Relaxed structures: Ia-3 Gd2O3(110) on Cmcm InPO4(001)

1 cell of Gd2O3(110) on 4 of InPO4(001), with [1-11] along [1-10]; the film is strained by +4.8% and −0.5% in the plane and −1.2% along its normal. The learned potential PET-MAD placed the film on the substrate, for up to three pairs of terminations. DFT then relaxed up to 6 Å on each side of the interface, with the rest of the substrate held and the rest of the film rigid, and the same atoms of each slab alone.

The interface (40 Gd, 24 In, 156 O and 24 P atoms), relaxed in r2SCAN+rVV10:
244
Lattice="-9.5663 0 0 3.6287 -8.8514 0 0 0 51.84" pbc="T T F"
O -2.932 -7.827 6.779
O 1.851 -7.827 6.779
O -4.778 -2.372 6.811
O 0.005 -2.372 6.811
In -5.1 -0.356 7.021
In -0.316 -0.356 7.021
P -3.568 -7.335 8.142
P 1.215 -7.335 8.142
O -3.827 -5.853 8.141
O 0.957 -5.853 8.141
O -6.585 -3.676 8.111
O -1.802 -3.676 8.111
O -4.923 -8.157 8.224
O -0.14 -8.157 8.224
P -5.383 -2.787 8.241
P -0.599 -2.787 8.241
O -5.806 -1.337 8.738
O -1.023 -1.337 8.738
O -4.374 -3.249 9.254
O 0.409 -3.249 9.254
O -2.731 -7.68 9.357
O 2.052 -7.68 9.357
In -2.943 -4.612 9.705
In 1.841 -4.612 9.705
In -4.835 -0.016 10.137
In -0.052 -0.016 10.137
O -6.031 -5.554 10.375
O -1.248 -5.554 10.375
O -7.878 -1.063 10.441
O -3.095 -1.063 10.441
O -3.928 -5.44 11.639
O 0.856 -5.44 11.639
O -7.217 -3.164 11.633
O -2.434 -3.164 11.633
O -5.373 -7.547 11.702
O -0.59 -7.547 11.702
P -5.391 -5.971 11.685
P -0.608 -5.971 11.685
P -7.238 -1.615 11.697
P -2.455 -1.615 11.697
O -5.757 -1.068 11.745
O -0.974 -1.068 11.745
O -6.057 -5.563 12.985
O -1.273 -5.563 12.985
O -7.871 -1.137 12.985
O -3.088 -1.137 12.985
In -2.969 -4.426 13.39
In 1.814 -4.426 13.39
In -4.783 0 13.39
In 0 0 13.39
O -2.85 -7.714 13.795
O 1.933 -7.714 13.795
O -4.664 -3.288 13.795
O 0.119 -3.288 13.795
O -4.967 -7.826 15.086
O -0.184 -7.826 15.086
P -3.503 -7.276 15.086
P 1.28 -7.276 15.086
O -3.549 -5.712 15.086
O 1.234 -5.712 15.086
O -6.781 -3.401 15.086
O -1.998 -3.401 15.086
P -5.318 -2.85 15.086
P -0.534 -2.85 15.086
O -5.363 -1.287 15.086
O -0.58 -1.287 15.086
O -2.85 -7.714 16.376
O 1.933 -7.714 16.376
O -4.664 -3.288 16.376
O 0.119 -3.288 16.376
In -2.969 -4.426 16.782
In 1.814 -4.426 16.782
In -4.783 0 16.782
In 0 0 16.782
O -6.057 -5.563 17.187
O -1.273 -5.563 17.187
O -7.871 -1.137 17.187
O -3.088 -1.137 17.187
O -5.357 -7.565 18.477
O -0.574 -7.565 18.477
P -5.403 -6.001 18.477
P -0.62 -6.001 18.477
O -3.939 -5.451 18.477
O 0.844 -5.451 18.477
O -7.172 -3.139 18.477
O -2.389 -3.139 18.477
P -7.218 -1.576 18.477
P -2.434 -1.576 18.477
O -5.754 -1.025 18.477
O -0.971 -1.025 18.477
O -6.057 -5.563 19.768
O -1.273 -5.563 19.768
O -7.871 -1.137 19.768
O -3.088 -1.137 19.768
In -2.969 -4.426 20.173
In 1.814 -4.426 20.173
In -4.783 0 20.173
In 0 0 20.173
O -2.85 -7.714 20.579
O 1.933 -7.714 20.579
O -4.664 -3.288 20.579
O 0.119 -3.288 20.579
O -6.797 -3.325 21.824
O -0.62 -1.282 21.844
O -4.955 -7.875 21.923
O -0.205 -7.795 21.876
P -3.504 -7.3 21.881
P 1.271 -7.282 21.869
O -3.563 -5.723 21.855
O 1.261 -5.711 21.885
O -2.006 -3.404 21.869
P -5.306 -2.81 21.864
P -0.543 -2.837 21.853
O -5.289 -1.258 21.929
O -4.701 -3.362 23.14
O 0.131 -3.275 23.131
O 1.884 -7.783 23.161
O -2.793 -7.67 23.169
In -2.99 -4.43 23.506
In -7.727 -4.324 23.497
In -0.139 -0.119 23.662
In -1.077 -8.652 23.762
O -6.212 -5.649 23.915
O -7.885 -1.044 23.947
O -1.272 -5.395 24.125
O -3.308 -1.213 24.23
O -0.961 -1.6 24.932
O -3.997 -5.781 24.979
O -6.733 -2.981 24.962
P -5.518 -6.159 25.137
O -0.151 -7.322 25.19
P -7.158 -1.468 25.187
P -0.431 -5.84 25.3
P -2.415 -1.766 25.324
O -5.664 -7.651 25.377
O 0.872 -4.972 25.397
O -2.796 -3.323 25.427
O -5.938 -0.589 25.492
O -5.943 -5.426 26.469
O -7.971 -1.57 26.517
O -1.183 -5.548 26.662
O -2.641 -1.204 26.725
In -3.265 -5.071 26.766
In -7.25 -3.756 26.848
O -4.037 -6.597 27.992
Gd -3.517 -8.764 28.061
Gd -4.09 -1.874 28.198
O -1.342 -8.759 28.404
O 1.524 -4.924 28.372
O -6.169 -2.716 28.355
Gd -6.423 -6.776 28.484
Gd -0.607 -4.295 28.534
O -2.926 -3.984 28.501
O -5.612 -8.775 28.834
Gd -3.474 -5.696 30.064
O 0.165 -2.913 30.083
O -3.168 -1.294 30.099
Gd -0.573 -7.933 30.219
O 1.725 -7.543 30.219
O -1.08 -5.611 30.17
Gd -7.161 -3.63 30.203
O -5.767 -5.524 30.261
O -3.003 -7.833 30.394
Gd -0.903 -0.828 30.401
O -6.178 -2.287 31.714
O -3.146 -4.391 31.886
Gd -0.764 -4.149 31.925
O -5.635 -8.595 32.031
Gd -6.842 -6.623 32.062
Gd -3.842 -2.143 32.09
O 1.55 -4.576 32.163
O -0.94 -8.791 32.309
Gd -6.953 -0.124 32.273
O -1.518 -2.06 32.391
Gd -6.777 -3.432 33.722
O 1.682 -7.738 33.798
O -1.095 -5.312 33.8
O -5.794 -5.626 33.897
Gd -3.52 -5.224 33.949
Gd -0.525 -0.753 33.947
O -3.029 -7.479 33.998
O -4.527 -3.012 34.096
O -7.823 -1.363 34.096
Gd -0.626 -7.553 34.174
O -1.356 -2.18 35.516
Gd 2.49 -6.473 35.598
O -7.803 -4.192 35.605
O -4.839 -0.305 35.724
Gd -3.54 -8.815 35.818
Gd -0.57 -4.39 35.82
O -5.868 -8.472 35.914
O -2.904 -4.587 36.034
Gd -3.632 -2.307 36.041
O 0.215 -6.598 36.123
O -2.889 -7.418 37.543
O -6.184 -5.771 37.543
Gd -0.514 -1.225 37.464
O -7.681 -1.3 37.641
Gd -0.62 -8.028 37.691
Gd -7.188 -3.556 37.691
O -4.913 -3.157 37.74
O -0.047 -3.466 37.839
O -2.823 -1.042 37.84
Gd -3.936 -5.352 37.915
O 3.429 -8.838 39.348
Gd -3.752 -8.644 39.339
O 0.386 -6.716 39.259
O -2.669 -4.205 39.464
Gd -6.842 -6.604 39.562
Gd -3.869 -2.179 39.562
O -5.071 -0.154 39.658
Gd -0.361 -4.562 39.785
O -7.542 -4.37 39.776
O -4.501 -6.491 39.866
Gd -0.173 -7.842 41.163
O -4.961 -3.332 41.221
O -7.712 -0.924 41.231
O -2.818 -1.228 41.342
Gd -3.469 -5.194 41.371
O -0.064 -3.047 41.413
Gd -0.571 -0.812 41.361
O -1.231 -5.796 41.51
O 2.086 -7.434 41.551
Gd -7.259 -3.111 41.559
O -1.252 -8.686 42.93
O -4.253 -6.692 42.926
Gd -4.131 -2.111 43.023
O 1.714 -4.729 43.139
Gd -0.635 -4.345 43.313
O -2.913 -4.054 43.295
Gd -7.185 -0.014 43.288
O 0.032 -0.16 43.427
Gd -6.603 -6.723 43.528
O -6.403 -2.21 43.584
O -1.151 -5.869 44.742
Gd -3.444 -5.807 44.739
O -3.228 -1.31 44.844
Gd -0.638 -7.971 44.883
Gd -7.255 -3.66 44.874
O 0.167 -2.832 44.876
O 1.675 -7.709 44.983
O -5.653 -5.187 45.014
Gd -1.162 -0.946 45.041
O -2.917 -7.949 45.168

The strained slab of Ia-3 Gd2O3(110) alone (40 Gd and 60 O atoms), relaxed in r2SCAN+rVV10:
100
Lattice="-9.5663 0 0 3.6287 -8.8514 0 0 0 30.24" pbc="T T F"
O -4.323 -6.643 6.527
O -1.186 -8.63 6.592
Gd -4.225 -1.917 6.726
O 1.553 -5.008 6.829
Gd -3.545 -8.698 6.891
Gd -0.543 -4.293 6.932
O -2.793 -3.776 6.907
Gd -6.496 -6.715 7.052
O -9.426 -0.092 7.091
O -6.303 -2.114 7.16
Gd -3.478 -5.511 8.255
O -1.099 -5.615 8.53
Gd -7.209 -3.606 8.547
O 0.102 -2.952 8.47
O -3.267 -1.24 8.513
Gd -0.559 -7.899 8.602
O 1.722 -7.572 8.719
O -5.768 -5.44 8.739
O -2.971 -7.805 8.785
Gd -0.96 -0.853 8.834
O -6.209 -2.274 10.198
O -3.177 -4.381 10.279
Gd -0.809 -4.165 10.319
O -5.63 -8.604 10.412
Gd -6.837 -6.58 10.51
Gd -3.896 -2.147 10.521
O 1.515 -4.564 10.581
O -0.955 -8.753 10.706
Gd -6.955 -0.12 10.711
O -1.545 -2.06 10.802
Gd -6.794 -3.421 12.139
O 1.666 -7.728 12.215
O -1.111 -5.302 12.216
O -5.811 -5.615 12.314
O -3.046 -7.468 12.415
Gd -3.537 -5.213 12.366
Gd -0.541 -0.743 12.364
O -4.543 -3.002 12.513
O -7.84 -1.353 12.513
Gd -0.642 -7.542 12.591
O -1.373 -2.17 13.932
Gd 2.474 -6.463 14.015
O -7.819 -4.181 14.022
O -4.856 -0.294 14.141
Gd -3.557 -8.805 14.235
Gd -0.587 -4.379 14.237
O -5.885 -8.461 14.331
O 0.199 -6.588 14.54
O -2.92 -4.576 14.451
Gd -3.648 -2.297 14.458
Gd -0.53 -1.214 15.881
O -2.905 -7.407 15.96
O -6.2 -5.76 15.96
Gd -0.636 -8.017 16.108
Gd -7.205 -3.545 16.108
O -7.698 -1.29 16.057
O -4.93 -3.147 16.157
Gd -3.952 -5.342 16.332
O -0.064 -3.456 16.256
O -2.84 -1.032 16.257
O 0.37 -6.706 17.675
O 3.412 -8.828 17.765
Gd -3.769 -8.633 17.756
O -2.686 -4.195 17.881
Gd -6.858 -6.593 17.979
Gd -3.885 -2.168 17.979
O -5.088 -0.143 18.075
Gd -0.377 -4.551 18.201
O -7.559 -4.359 18.193
O -4.517 -6.481 18.283
Gd -0.189 -7.832 19.58
O -4.978 -3.321 19.638
O -7.728 -0.913 19.648
Gd -3.485 -5.183 19.788
O -0.081 -3.037 19.83
O -2.834 -1.218 19.759
Gd -0.588 -0.802 19.778
O -1.248 -5.786 19.927
O 2.069 -7.423 19.968
Gd -7.275 -3.1 19.976
O -1.268 -8.675 21.347
O -4.269 -6.682 21.343
Gd -4.147 -2.101 21.44
O 1.698 -4.718 21.555
Gd -0.652 -4.334 21.73
O -2.93 -4.043 21.712
Gd -7.202 -0.003 21.705
O 0.015 -0.149 21.844
Gd -6.619 -6.713 21.945
O -6.419 -2.199 22.001
O -1.168 -5.858 23.159
Gd -3.461 -5.797 23.156
Gd -0.654 -7.961 23.3
Gd -7.271 -3.649 23.291
O 0.15 -2.821 23.293
O -3.244 -1.299 23.261
O 1.658 -7.698 23.4
O -5.67 -5.177 23.431
Gd -1.178 -0.935 23.458
O -2.934 -7.939 23.585

The interface (40 Gd, 24 In, 156 O and 24 P atoms), relaxed in r2SCAN+rVV10:
244
Lattice="-9.5663 0 0 3.6287 -8.8514 0 0 0 51.84" pbc="T T F"
O -2.932 -7.827 6.727
O 1.851 -7.827 6.727
O -4.778 -2.372 6.76
O 0.005 -2.372 6.76
In -5.1 -0.356 6.969
In -0.316 -0.356 6.969
P -3.568 -7.335 8.091
P 1.215 -7.335 8.091
O -3.827 -5.853 8.089
O 0.957 -5.853 8.089
O -6.585 -3.676 8.059
O -1.802 -3.676 8.059
O -4.923 -8.157 8.172
O -0.14 -8.157 8.172
P -5.383 -2.787 8.19
P -0.599 -2.787 8.19
O -5.806 -1.337 8.687
O -1.023 -1.337 8.687
O -4.374 -3.249 9.203
O 0.409 -3.249 9.203
O -2.731 -7.68 9.305
O 2.052 -7.68 9.305
In -2.943 -4.612 9.653
In 1.841 -4.612 9.653
In -4.835 -0.016 10.086
In -0.052 -0.016 10.086
O -6.031 -5.554 10.323
O -1.248 -5.554 10.323
O -7.878 -1.063 10.389
O -3.095 -1.063 10.389
P -5.391 -5.971 11.634
P -0.608 -5.971 11.634
O -3.928 -5.44 11.587
O 0.856 -5.44 11.587
O -7.217 -3.164 11.581
O -2.434 -3.164 11.581
P -7.238 -1.615 11.645
P -2.455 -1.615 11.645
O -5.373 -7.547 11.651
O -0.59 -7.547 11.651
O -5.757 -1.068 11.694
O -0.974 -1.068 11.694
O -6.057 -5.563 12.933
O -1.273 -5.563 12.933
O -7.871 -1.137 12.933
O -3.088 -1.137 12.933
In -2.969 -4.426 13.338
In 1.814 -4.426 13.338
In -4.783 0 13.338
In 0 0 13.338
O -2.85 -7.714 13.743
O 1.933 -7.714 13.743
O -4.664 -3.288 13.743
O 0.119 -3.288 13.743
O -4.967 -7.826 15.034
O -0.184 -7.826 15.034
P -3.503 -7.276 15.034
P 1.28 -7.276 15.034
O -3.549 -5.712 15.034
O 1.234 -5.712 15.034
O -6.781 -3.401 15.034
O -1.998 -3.401 15.034
P -5.318 -2.85 15.034
P -0.534 -2.85 15.034
O -5.363 -1.287 15.034
O -0.58 -1.287 15.034
O -2.85 -7.714 16.324
O 1.933 -7.714 16.324
O -4.664 -3.288 16.324
O 0.119 -3.288 16.324
In -2.969 -4.426 16.73
In 1.814 -4.426 16.73
In -4.783 0 16.73
In 0 0 16.73
O -6.057 -5.563 17.135
O -1.273 -5.563 17.135
O -7.871 -1.137 17.135
O -3.088 -1.137 17.135
O -5.357 -7.565 18.426
O -0.574 -7.565 18.426
P -5.403 -6.001 18.426
P -0.62 -6.001 18.426
O -3.939 -5.451 18.426
O 0.844 -5.451 18.426
O -7.172 -3.139 18.426
O -2.389 -3.139 18.426
P -7.218 -1.576 18.426
P -2.434 -1.576 18.426
O -5.754 -1.025 18.426
O -0.971 -1.025 18.426
O -6.057 -5.563 19.716
O -1.273 -5.563 19.716
O -7.871 -1.137 19.716
O -3.088 -1.137 19.716
In -2.969 -4.426 20.121
In 1.814 -4.426 20.121
In -4.783 0 20.121
In 0 0 20.121
O -2.85 -7.714 20.527
O 1.933 -7.714 20.527
O -4.664 -3.288 20.527
O 0.119 -3.288 20.527
O -4.986 -7.807 21.813
P -3.524 -7.273 21.803
P 1.274 -7.308 21.831
O -3.552 -5.702 21.813
O 1.24 -5.728 21.824
O -6.771 -3.431 21.831
O -2.012 -3.356 21.779
P -5.323 -2.835 21.805
P -0.522 -2.834 21.82
O -5.431 -1.278 21.797
O -0.179 -7.87 21.872
O -0.532 -1.28 21.879
O -2.902 -7.703 23.118
O 2.007 -7.704 23.099
O 0.094 -3.399 23.08
O -4.628 -3.226 23.092
In -2.959 -4.373 23.431
In -7.743 -4.442 23.484
In -5.861 -8.708 23.676
In -5.061 -0.154 23.666
O -1.32 -5.586 23.871
O -8.062 -1.297 23.96
O -3.2 -0.944 23.955
O -5.981 -5.368 24.075
O -1.989 -2.93 24.808
O 0.919 -5.967 24.903
O -5.856 -1.537 25.029
O -4.96 -7.379 25.107
P -0.634 -6.167 25.057
P -2.429 -1.443 25.127
P -5.163 -5.886 25.236
P -7.349 -1.781 25.226
O -3.815 -5.085 25.334
O -0.99 -7.598 25.403
O -7.634 -3.345 25.393
O -1.204 -0.566 25.45
O -0.858 -5.317 26.397
O -3.152 -1.63 26.504
O -7.891 -1.09 26.468
O -5.894 -5.601 26.616
In -2.267 -3.713 26.727
In 1.561 -5.365 26.788
Gd -1.743 -0.338 27.947
O 0.869 -7.009 28.147
O -1.004 -2.686 28.122
Gd -1.431 -6.6 28.327
O -3.016 -4.876 28.265
O -5.852 -2.356 28.337
Gd -8.145 -2.074 28.368
O -7.743 -4.326 28.516
Gd -5.282 -4.415 28.557
O -9.384 -0.152 28.801
O -2.3 -7.97 29.773
O -2.792 -1.066 29.846
Gd -2.102 -3.387 29.96
O -5.814 -6.054 30.093
Gd -5.157 -1.321 30.099
Gd 1.49 -5.797 30.191
O -0.871 -5.489 30.161
Gd -4.609 -8.072 30.377
O -4.316 -3.501 30.482
O -7.447 -1.425 30.479
Gd -1.469 -7.022 31.823
O -7.461 -4.327 31.858
O -1.185 -2.672 31.854
O 0.934 -7.069 31.993
Gd -5.181 -4.931 32.039
Gd -2.183 -0.47 31.995
O -9.494 -0.045 32.129
O -3.736 -6.762 32.187
O -4.589 -0.355 32.179
Gd -8.494 -2.24 32.26
O -4.179 -3.623 33.598
O -1.135 -5.747 33.687
Gd 1.252 -5.554 33.68
O -7.236 -1.112 33.806
Gd -4.806 -7.938 33.9
Gd -1.837 -3.513 33.903
O -6.007 -5.914 33.996
Gd -4.925 -1.47 34.124
O -2.54 -1.279 34.117
O 0.505 -3.402 34.205
Gd -4.744 -4.766 35.546
O 0.94 -6.646 35.626
O 0.085 -0.219 35.625
O -3.764 -6.957 35.723
O -0.996 -8.813 35.823
Gd -1.49 -6.557 35.773
Gd -8.056 -2.087 35.773
O -2.493 -4.347 35.921
O -5.789 -2.698 35.922
Gd -2.223 -0.034 35.998
O 0.679 -3.515 37.341
Gd -5.045 -7.806 37.421
O -5.77 -5.526 37.43
O -2.804 -1.641 37.546
Gd 1.461 -5.722 37.645
Gd -5.134 -1.3 37.644
O -7.463 -0.955 37.741
O 2.246 -7.93 37.948
O -0.872 -5.921 37.859
Gd -1.598 -3.641 37.867
Gd -8.047 -2.559 39.29
O -0.853 -8.752 39.366
O -4.151 -7.103 39.368
Gd -5.153 -4.892 39.517
O -5.644 -2.636 39.465
Gd -2.215 -0.508 39.515
O -2.88 -4.491 39.566
Gd -1.9 -6.687 39.742
O -7.581 -4.8 39.664
O -0.791 -2.376 39.664
O 2.417 -8.05 41.032
O -7.736 -1.329 41.111
Gd -5.362 -1.125 41.12
Gd -4.798 -7.958 41.312
O -0.635 -5.546 41.264
Gd -1.85 -3.523 41.325
O -3.058 -1.503 41.407
Gd 1.682 -5.951 41.514
O -2.491 -7.816 41.645
O -5.522 -5.737 41.563
O -5.727 -2.297 42.994
Gd -1.795 -0.406 42.977
O -2.93 -4.669 43.064
O -0.837 -2.528 43.084
Gd -8.129 -2.193 43.197
O 0.79 -7.157 43.337
Gd -1.474 -6.489 43.277
O -7.584 -4.468 43.265
O -9.066 -0.005 43.281
Gd -5.217 -4.593 43.55
O -2.357 -7.974 44.65
Gd -2.214 -3.386 44.714
O -2.904 -1.181 44.666
Gd 1.421 -5.79 44.835
O -5.901 -6.325 44.886
O -0.662 -5.078 44.945
Gd -5.142 -1.407 44.86
Gd -4.433 -8.175 45.017
O -4.371 -3.443 45.227
O -7.485 -1.434 45.158

The strained slab of Ia-3 Gd2O3(110) alone (40 Gd and 60 O atoms), relaxed in r2SCAN+rVV10:
100
Lattice="-9.5663 0 0 3.6287 -8.8514 0 0 0 30.24" pbc="T T F"
O -5.733 -2.159 6.527
Gd -1.601 -0.329 6.635
O -3.018 -4.927 6.701
O -0.79 -2.43 6.713
Gd -1.425 -6.475 6.832
Gd -8.033 -2.13 6.807
O -5.465 -8.791 6.866
O 0.722 -7.281 6.859
Gd -5.221 -4.329 6.975
O -7.533 -4.247 6.977
O -2.28 -7.906 8.168
Gd -2.063 -3.4 8.222
O -2.741 -1.101 8.319
O -5.755 -6.053 8.45
Gd 1.528 -5.774 8.444
Gd -5.105 -1.245 8.458
O -0.834 -5.404 8.601
Gd -4.547 -7.999 8.734
O -4.408 -3.425 8.807
O -7.424 -1.44 8.791
Gd -1.414 -6.992 10.216
O -1.18 -2.684 10.224
O -7.427 -4.308 10.26
O 0.961 -7.058 10.375
Gd -5.193 -4.911 10.407
Gd -2.156 -0.454 10.415
O -9.462 -0.035 10.43
O -4.586 -0.346 10.537
O -3.714 -6.758 10.556
Gd -8.492 -2.268 10.614
O -1.126 -5.742 12.046
Gd 1.261 -5.549 12.038
O -4.17 -3.618 11.956
O -7.227 -1.107 12.164
Gd -4.797 -7.932 12.258
Gd -1.828 -3.507 12.261
O -5.998 -5.908 12.354
Gd -4.916 -1.465 12.482
O -2.531 -1.274 12.475
O 0.514 -3.396 12.563
Gd -4.735 -4.76 13.905
O 0.949 -6.641 13.984
O -9.472 -0.214 13.983
O -3.755 -6.951 14.081
Gd -1.481 -6.552 14.132
Gd -8.047 -2.082 14.132
O -0.987 -8.808 14.181
O -2.484 -4.341 14.28
O -5.78 -2.692 14.28
Gd -2.214 -0.028 14.356
O 0.688 -3.51 15.699
Gd -5.036 -7.801 15.779
O -5.761 -5.52 15.788
O -2.795 -1.635 15.904
Gd 1.47 -5.716 16.003
Gd -5.125 -1.294 16.002
O -7.454 -0.95 16.099
O -0.863 -5.915 16.217
Gd -1.589 -3.636 16.225
O 2.255 -7.925 16.306
Gd -8.038 -2.553 17.648
O -0.844 -8.747 17.724
O -4.142 -7.098 17.726
O -5.635 -2.631 17.824
Gd -5.144 -4.887 17.875
O -2.871 -4.486 17.924
Gd -2.207 -0.503 17.873
O -7.572 -4.795 18.022
O -0.782 -2.37 18.022
Gd -1.891 -6.682 18.1
O 2.426 -8.045 19.39
O -7.727 -1.323 19.469
Gd -5.353 -1.119 19.479
O -0.626 -5.541 19.622
Gd -4.79 -7.953 19.671
Gd -1.841 -3.517 19.683
O -3.05 -1.498 19.765
Gd 1.691 -5.946 19.873
O -5.513 -5.732 19.921
O -2.482 -7.811 20.004
Gd -1.786 -0.401 21.335
O -2.921 -4.663 21.422
O -0.828 -2.523 21.442
O -5.718 -2.291 21.352
Gd -1.465 -6.483 21.636
O -7.575 -4.463 21.623
Gd -8.12 -2.188 21.555
O -9.057 0.001 21.639
O 0.799 -7.152 21.696
Gd -5.208 -4.587 21.908
O -2.348 -7.968 23.008
O -2.895 -1.176 23.024
Gd -2.205 -3.38 23.072
O -5.893 -6.32 23.245
Gd 1.43 -5.785 23.193
Gd -5.133 -1.401 23.219
O -0.653 -5.072 23.304
Gd -4.424 -8.17 23.375
O -7.476 -1.429 23.516
O -4.362 -3.438 23.586
